Relaxed surfaces of Zn2NiO4 (P4122)

Miller indices refer to the conventional cell with roughly a = 5.8 Å, c = 8.2 Å. A slab's termination, or an adsorbate's site, needn't be the most stable one. Unless it was free, the lattice is the bulk crystal's, which may come from another functional.

A (001) slab (8 Ni, 32 O and 16 Zn atoms), relaxed in r2SCAN with the first 26 atoms held:
56
Lattice="5.8821 0 0 0 5.8821 0 0 0 29.3178" pbc="T T F"
O 1.589 2.836 11.893
O 4.276 0.21 12.021
O 1.607 0.21 12.08
Zn 0 1.461 12.05
Ni 2.941 1.525 12.05
O 4.293 2.836 12.207
Zn 1.469 4.413 13.062
O 3.046 1.589 13.918
O 5.672 4.276 14.045
Zn 4.421 0 14.074
O 5.672 1.607 14.104
Ni 4.357 2.941 14.074
O 3.046 4.293 14.231
Zn 1.469 1.469 15.086
O 4.293 3.046 15.942
Zn 0 4.421 16.099
Ni 2.941 4.357 16.099
O 1.607 5.672 16.069
O 4.276 5.672 16.128
O 1.589 3.046 16.255
Zn 4.413 1.469 17.111
O 2.836 4.293 17.966
Zn 1.461 0 18.123
O 0.21 1.607 18.093
Ni 1.525 2.941 18.123
O 0.21 4.276 18.152
Zn 2.397 1.267 7.677
O 4.279 3.227 7.757
O 1.409 5.533 7.805
O 3.997 0.053 7.862
Ni 2.872 4.384 7.984
Zn 5.633 4.577 8.005
O 1.661 2.963 8.105
Zn 4.566 1.738 8.989
O 2.785 4.31 9.927
O 0.272 1.562 9.99
Ni 1.531 2.934 10.013
O 0.146 4.246 10.009
O 2.865 1.607 10.14
Zn 1.425 5.805 10.085
Zn 4.379 4.416 11.066
O 2.822 1.594 18.244
Zn 4.421 4.453 19.107
O 4.321 0.25 20.028
O 1.597 2.836 19.993
Ni 2.961 1.517 20.117
O 1.665 0.18 20.156
Zn 0.094 1.43 20.229
O 4.304 2.838 20.213
Zn 1.511 4.409 21.31
O 3.089 1.612 21.952
Ni 4.36 2.979 22.004
O 5.636 4.313 22.099
Zn 4.375 5.864 22.117
O 5.516 1.595 22.186
O 3.173 4.343 22.265

A (001) slab (16 Ni, 64 O and 32 Zn atoms), relaxed in r2SCAN:
112
Lattice="8.3186 0 0 0 8.3186 0 0 0 30.173" pbc="T T F"
Zn 2.735 7.459 7.645
O 5.117 7.474 7.779
O 1.179 3.421 7.873
O 0.873 7.04 7.906
O 4.992 2.787 7.953
Zn 3.109 3.271 8.027
O 2.888 5.405 7.955
Zn 7.138 7.289 8.025
O 3.244 0.95 8.121
Ni 5.132 0.991 8.11
O 6.968 0.955 8.072
Ni 1.008 5.201 8.13
O 7.486 5.198 8.216
Zn 8.317 2.167 8.787
Zn 4.383 6.208 9.068
O 4.995 0.997 9.91
Zn 5.254 3.122 9.928
O 0.898 5.254 9.935
O 1.258 1.049 9.969
Ni 3.114 1.013 10.013
Zn 0.933 7.395 10.018
O 3.189 2.893 10.074
O 5.494 5.107 10.074
Ni 7.338 5.164 10.056
O 7.293 7.036 10.09
O 3.093 7.436 10.144
O 7.33 3.276 10.173
Zn 6.24 0.004 11.082
Zn 2.092 4.138 11.062
O 3.1 0.883 11.879
O 7.29 5.022 11.93
Zn 1.017 1.056 12.034
O 7.324 1.278 12.034
O 5.441 3.144 12.047
Ni 7.313 3.15 12.047
O 3.161 5.446 12.022
Ni 3.129 7.316 12.031
Zn 5.187 5.157 12.089
O 1.26 7.342 12.07
O 0.875 3.132 12.217
O 5.014 7.279 12.198
Zn 4.148 2.085 13.043
Zn 8.311 6.245 13.069
O 7.422 3.124 13.923
O 3.256 7.291 13.901
O 2.865 3.174 14.039
O 7.014 7.332 14.042
Zn 7.276 1.035 14.084
O 0.977 1.287 14.101
Ni 0.987 3.159 14.081
Zn 3.103 5.199 14.079
O 5.127 5.44 14.113
Ni 5.14 7.318 14.066
O 5.173 0.882 14.222
O 1.014 5.041 14.242
Zn 2.067 0.006 15.081
Zn 6.226 4.153 15.092
O 5.173 7.436 15.931
O 1.013 3.277 15.951
Ni 5.146 1 16.092
O 7.024 0.985 16.134
O 5.136 2.872 16.072
Zn 3.117 3.125 16.089
O 2.855 5.146 16.131
Ni 0.981 5.16 16.107
O 0.968 7.038 16.06
Zn 7.262 7.279 16.094
O 3.263 1.035 16.25
O 7.415 5.187 16.272
Zn 8.308 2.075 17.13
Zn 4.152 6.233 17.104
O 5.034 1.027 17.956
O 0.855 5.199 17.975
O 1.282 1.016 18.126
Ni 3.153 1.01 18.126
O 3.165 2.881 18.139
Zn 5.177 3.104 18.139
O 5.419 5.136 18.103
Ni 7.288 5.162 18.142
Zn 1.028 7.321 18.084
O 7.32 7.032 18.151
O 3.131 7.456 18.243
O 7.259 3.276 18.294
Zn 6.252 0.022 19.111
Zn 2.08 4.156 19.091
O 3.171 0.884 20
O 7.252 5.042 20.029
O 7.349 1.266 20.099
O 3.134 5.442 20.083
Ni 3.178 7.314 20.117
O 1.335 7.371 20.099
Zn 1.095 1.037 20.245
O 5.418 3.111 20.204
Ni 7.273 3.146 20.16
Zn 5.093 5.083 20.155
O 5.057 7.224 20.238
O 0.836 3.162 20.263
Zn 0.224 6.27 21.105
Zn 4.157 1.992 21.386
O 3.327 7.279 21.957
Ni 5.167 7.277 22.043
Zn 7.268 0.888 22.146
Ni 0.973 3.168 22.063
O 2.809 3.204 22.101
O 7.404 3.209 22.052
Zn 2.978 5.189 22.148
O 0.833 1.373 22.22
O 7.048 7.073 22.218
O 5.338 0.739 22.3
O 5.032 5.438 22.267
O 0.957 5.004 22.394
Zn 6.894 5.019 22.528

A (110) slab (12 Ni, 48 O and 24 Zn atoms), relaxed in r2SCAN:
84
Lattice="8.0965 0 0 0 8.3186 0 0 0 26.4528" pbc="T T F"
Zn 7.084 0 7.626
O 1.941 0.868 7.812
O 4.131 7.451 7.812
O 5.981 1.373 7.909
O 0.091 6.945 7.909
Zn 3.882 1.078 8
Zn 2.19 7.24 8
O 7.923 3.302 8.093
O 6.246 5.016 8.093
O 4.253 3.136 8.222
Ni 6.09 3.212 8.203
Ni 8.079 5.106 8.203
O 1.819 5.182 8.222
Zn 1.085 2.066 8.979
Zn 4.987 6.252 8.979
O 5.904 3.127 10.009
O 0.169 5.192 10.009
Zn 6.009 1.011 10.13
O 4.037 1.296 10.076
Ni 4.038 3.164 10.071
O 2.186 3.269 10.096
O 3.887 5.049 10.096
Ni 2.035 5.155 10.071
O 2.035 7.022 10.076
Zn 0.063 7.307 10.13
O 8.074 1.012 10.323
O 6.094 7.307 10.323
Zn 3.036 0 11.127
Zn 7.084 4.159 11.221
O 4.078 3.188 11.962
O 1.995 5.13 11.962
O 6.226 0.878 12.209
Ni 8.085 1 12.22
O 8.07 2.867 12.249
Zn 2.028 3.11 12.177
Zn 4.045 5.209 12.177
O 6.099 5.452 12.249
Ni 6.084 7.319 12.22
O 7.943 7.441 12.209
O 1.859 1.025 12.338
O 4.213 7.293 12.338
Zn 5.06 2.091 13.226
Zn 1.012 6.228 13.226
O 0.165 1.025 14.115
O 5.907 7.293 14.115
O 3.895 0.878 14.243
Ni 2.035 1 14.232
O 2.051 2.867 14.203
O 4.021 5.452 14.203
Ni 4.037 7.319 14.232
O 2.178 7.441 14.243
Zn 8.093 3.11 14.276
Zn 6.076 5.209 14.276
O 6.043 3.188 14.49
O 0.03 5.13 14.49
Zn 3.036 4.159 15.232
Zn 7.084 0 15.326
O 2.046 1.012 16.13
O 4.026 7.307 16.13
Zn 4.111 1.011 16.323
Zn 1.961 7.307 16.323
O 6.083 1.296 16.377
O 4.217 3.127 16.444
Ni 6.083 3.164 16.382
O 7.935 3.269 16.357
O 6.234 5.049 16.357
O 1.855 5.192 16.444
Ni 8.086 5.155 16.382
O 8.085 7.022 16.377
Zn 0.939 2.066 17.474
Zn 5.134 6.252 17.474
O 5.868 3.136 18.231
O 0.205 5.182 18.231
Ni 4.03 3.212 18.25
Ni 2.042 5.106 18.25
O 2.198 3.302 18.36
O 3.875 5.016 18.36
Zn 6.239 1.078 18.453
O 4.139 1.373 18.544
O 1.933 6.945 18.544
Zn 7.93 7.24 18.453
O 0.083 0.868 18.641
O 5.99 7.451 18.641
Zn 3.036 0 18.826

A (103) slab (20 Ni, 80 O and 40 Zn atoms), relaxed in r2SCAN with the first 49 atoms held:
140
Lattice="5.8821 0 0 0 19.4152 0 0 0 26.1517" pbc="T T F"
O 1.589 8.743 10.867
O 2.836 13.608 10.861
O 3.046 3.686 10.96
Ni 4.357 2.391 11.381
Zn 1.461 12.099 11.381
O 3.046 1.097 11.803
O 2.836 10.59 11.901
O 1.589 15.455 11.896
O 5.672 1.191 11.964
O 1.607 5.706 12.056
O 4.276 5.73 12.109
O 0.21 10.651 12.078
O 4.293 15.586 12.181
Zn 4.413 7.666 12.302
Zn 1.469 17.377 12.3
Ni 2.941 4.522 12.631
Zn 0 4.581 12.604
Ni 1.525 9.426 12.608
Zn 0 14.271 12.612
Ni 2.941 14.329 12.585
Zn 4.421 19.134 12.608
Zn 1.469 1.475 12.915
Zn 4.413 11.186 12.914
O 4.293 3.266 13.035
O 0.21 8.201 13.138
O 4.276 13.122 13.107
O 1.607 13.146 13.16
O 1.589 3.397 13.32
O 2.836 8.262 13.314
O 5.672 17.661 13.251
O 3.046 17.755 13.413
Zn 1.461 6.753 13.834
Ni 4.357 16.46 13.834
O 1.589 10.109 14.349
O 3.046 15.166 14.256
O 2.836 5.243 14.354
O 5.672 15.26 14.417
O 1.607 0.359 14.509
O 0.21 5.305 14.531
O 4.276 0.384 14.562
O 4.293 10.24 14.634
Zn 4.413 2.319 14.755
Zn 1.469 12.03 14.753
Ni 2.941 8.983 15.038
Ni 1.525 4.08 15.061
Zn 0 8.925 15.065
Zn 4.421 13.787 15.061
Zn 0 18.649 15.057
Ni 2.941 18.591 15.084
O 0.049 11.441 6.915
O 1.625 6.598 7.03
O 2.791 1.777 7.069
O 1.562 16.25 7.204
O 4.225 16.434 7.244
O 0.213 2.04 7.285
O 4.319 6.799 7.327
Zn 0.058 5.537 7.685
Zn 1.507 8.314 7.745
Zn 4.633 10.448 7.724
Zn 5.809 15.285 7.687
Zn 4.368 18.258 7.682
Ni 1.459 0.927 7.776
Ni 2.947 5.608 7.796
Ni 2.949 15.264 7.832
Zn 4.344 2.429 7.922
Zn 1.15 12.216 8.123
O 4.316 14.062 8.063
O 4.329 4.4 8.163
O 0.145 18.98 8.196
O 1.624 4.448 8.252
O 5.71 8.885 8.391
O 3.133 9.124 8.409
O 1.599 14.048 8.429
O 2.748 18.975 8.405
Zn 1.387 17.487 8.778
Ni 4.392 7.721 8.926
O 3.034 6.487 9.382
O 1.576 1.417 9.517
O 2.817 15.945 9.502
O 5.66 6.525 9.567
O 1.612 11.063 9.621
O 4.275 11.126 9.627
O 0.216 16.026 9.649
O 4.27 1.518 9.732
Zn 4.386 13.107 9.726
Zn 1.455 3.359 9.801
Ni 2.916 0.255 10.137
Zn 4.444 5.011 10.138
Zn 5.855 0.197 10.156
Ni 2.958 9.899 10.16
Zn 5.873 9.939 10.183
Ni 1.508 14.768 10.163
Zn 1.438 6.822 10.52
Zn 4.431 16.531 10.479
O 4.298 8.64 10.582
O 4.246 18.459 10.643
O 0.197 13.549 10.681
O 1.572 18.48 10.692
O 5.687 3.582 10.819
Zn 4.424 5.842 15.33
Zn 1.46 15.545 15.31
O 4.276 7.777 15.546
O 4.295 17.329 15.502
O 0.219 2.844 15.562
O 1.6 7.814 15.624
O 2.838 2.917 15.74
O 5.681 12.305 15.701
O 3.06 12.4 15.812
O 1.591 17.451 15.752
Zn 1.489 1.431 16.348
Ni 4.345 11.125 16.297
O 3.034 9.831 16.736
O 1.608 4.793 16.807
O 2.812 19.31 16.814
O 5.615 9.905 16.92
O 1.588 14.445 16.981
O 0.2 19.392 16.99
O 4.432 4.856 17.057
O 4.342 14.479 17.141
Zn 1.424 6.727 17.316
Zn 4.38 16.48 17.319
Zn 4.412 0.669 17.529
Zn 0.05 3.495 17.526
Ni 2.978 3.645 17.485
Zn 4.444 8.395 17.518
Zn 1.417 10.587 17.453
Ni 2.953 13.241 17.49
Zn 5.874 13.22 17.543
Ni 1.487 18.144 17.5
O 4.247 12.013 17.923
O 1.661 2.54 18.044
O 4.334 2.468 17.97
O 5.613 6.991 18.205
O 1.588 12.276 18.237
O 0.167 17.033 18.173
O 3.059 7.214 18.303
Zn 1.533 15.736 18.324
O 2.809 17.122 18.291
Ni 4.161 5.865 18.498
O 3.174 4.563 19.049

A (211) slab (20 Ni, 80 O and 40 Zn atoms), relaxed in r2SCAN with the first 49 atoms held:
140
Lattice="10.0076 0 0 -3.093 11.1887 0 0 0 26.5095" pbc="T T F"
Ni 3.366 6.395 11.128
Zn 4.913 0.825 11.167
Ni -0.896 3.589 11.198
Ni 4.172 3.664 11.151
Zn -2.416 9.214 11.178
Zn 2.598 9.227 11.171
Zn 8.232 0.321 11.486
Zn 6.688 5.92 11.488
O 5.72 2.719 11.612
O 4.815 5.356 11.696
O 4.174 7.99 11.688
O -0.147 5.21 11.764
O 0.577 2.667 11.891
O -0.67 8.398 11.93
O -1.481 10.917 11.994
O 3.358 10.918 12.014
Zn 1.638 4.405 12.433
Ni 0.091 10.023 12.472
O 2.558 6.183 12.805
O 3.422 3.446 12.855
O 8.468 3.319 12.954
O 4.106 0.375 13.06
O 9.249 0.649 13.139
O 1.664 9.195 13.058
O 6.832 9.212 13.068
O 7.402 6.216 13.278
Zn 6.595 2.881 13.366
Zn 5.05 8.476 13.361
Ni -0.091 2.347 13.63
Zn -0.859 5.179 13.672
Zn 4.134 5.166 13.68
Zn -1.638 7.965 13.668
Ni 2.561 10.729 13.7
Ni -2.379 10.805 13.653
Zn 3.231 1.872 13.99
Zn 1.682 7.462 13.988
O -0.831 9.86 14.114
O 1.358 1.307 14.197
O 0.717 3.942 14.19
O 6.403 1.162 14.266
O 5.881 4.35 14.431
O 4.034 9.807 14.393
O -0.1 6.87 14.516
O 5.069 6.869 14.496
Zn 8.188 0.356 14.935
Ni 6.641 5.975 14.974
O 9.109 2.135 15.307
O 6.879 10.586 15.357
O 1.917 10.46 15.456
O -1.384 7.866 7.092
Ni 0.092 7.22 7.672
Zn 1.91 1.433 7.792
O 2.606 3.163 7.82
O 3.507 0.42 7.874
O 8.57 0.192 7.956
O 6.939 6.115 8.013
O 1.622 6.242 8.02
O 1.159 8.601 8.008
O 6.232 8.792 8.131
O 7.439 3.106 8.319
Zn 4.174 2.137 8.592
Ni 7.64 7.723 8.63
Zn 3.738 11.023 8.598
Zn 9.034 2.001 8.681
Zn 8.29 4.851 8.68
Zn 5.349 5.527 8.732
Ni 2.506 7.672 8.733
Ni 6.805 10.408 8.71
Zn 1.709 4.45 8.892
Zn 0.171 10.077 8.941
O 0.677 0.883 9.133
O -0.858 6.678 9.122
O 3.356 9.272 9.236
O -1.696 9.412 9.226
O 5.881 1.29 9.396
O -0.119 3.787 9.449
O 4 6.702 9.369
O 5.089 3.777 9.469
Zn 5.093 8.419 9.867
Ni 6.671 2.883 9.977
O 6.836 7.487 10.349
O 6.007 10.234 10.336
O 1.905 7.362 10.513
O 8.212 2.046 10.595
O 3.401 2.068 10.57
O 7.558 4.423 10.592
O 2.69 4.705 10.631
O 0.864 10.253 10.787
Zn 1.62 1.357 10.862
Zn 0.027 6.92 10.885
O 8.211 5.156 15.546
O 3.364 5.192 15.571
O 7.565 7.527 15.559
O 3.977 2.19 15.746
O 2.697 7.827 15.667
Zn 1.604 4.449 15.798
Zn 0.031 9.998 15.863
Ni 4.173 6.782 16.144
Zn 0.676 1.073 16.194
Zn 5.668 1.115 16.164
Zn 4.93 3.928 16.162
Ni -0.913 6.693 16.202
Ni 3.414 9.498 16.152
Zn 8.295 3.466 16.509
O 5.716 5.813 16.615
O 4.879 8.467 16.643
Zn 6.797 9.048 16.577
O 4.212 11.116 16.699
O 0.549 5.746 16.844
O -0.112 8.286 16.781
O 2.425 0.31 16.878
O 1.636 2.832 16.926
O 6.518 2.797 17.006
Ni 3.188 1.919 17.446
Zn 1.614 7.585 17.584
O 3.369 6.6 17.845
O 4.743 1.113 18.044
O 4.102 3.467 18.007
O -1.59 6.372 17.958
O 2.779 9.266 17.965
O -0.044 1.107 18.143
Zn 8.084 0.875 18.217
O -0.75 3.714 18.165
O -2.523 9.377 18.306
Ni 0.752 2.755 18.534
Ni -0.084 5.41 18.517
Zn 6.507 5.942 18.507
Ni 5.738 2.699 18.647
Zn 3.047 4.909 18.587
Zn 4.378 8.206 18.632
Zn 1.48 10.513 18.709
Zn -1.564 11.037 18.718
Zn -0.934 8.292 18.764
O 2.235 1.772 19.044
O 1.322 4.395 19.156
O 0.537 6.951 19.17
O 6.238 4.23 19.277
O 6.89 1.636 19.4
O 5.855 7.457 19.393
O -0.115 9.952 19.435
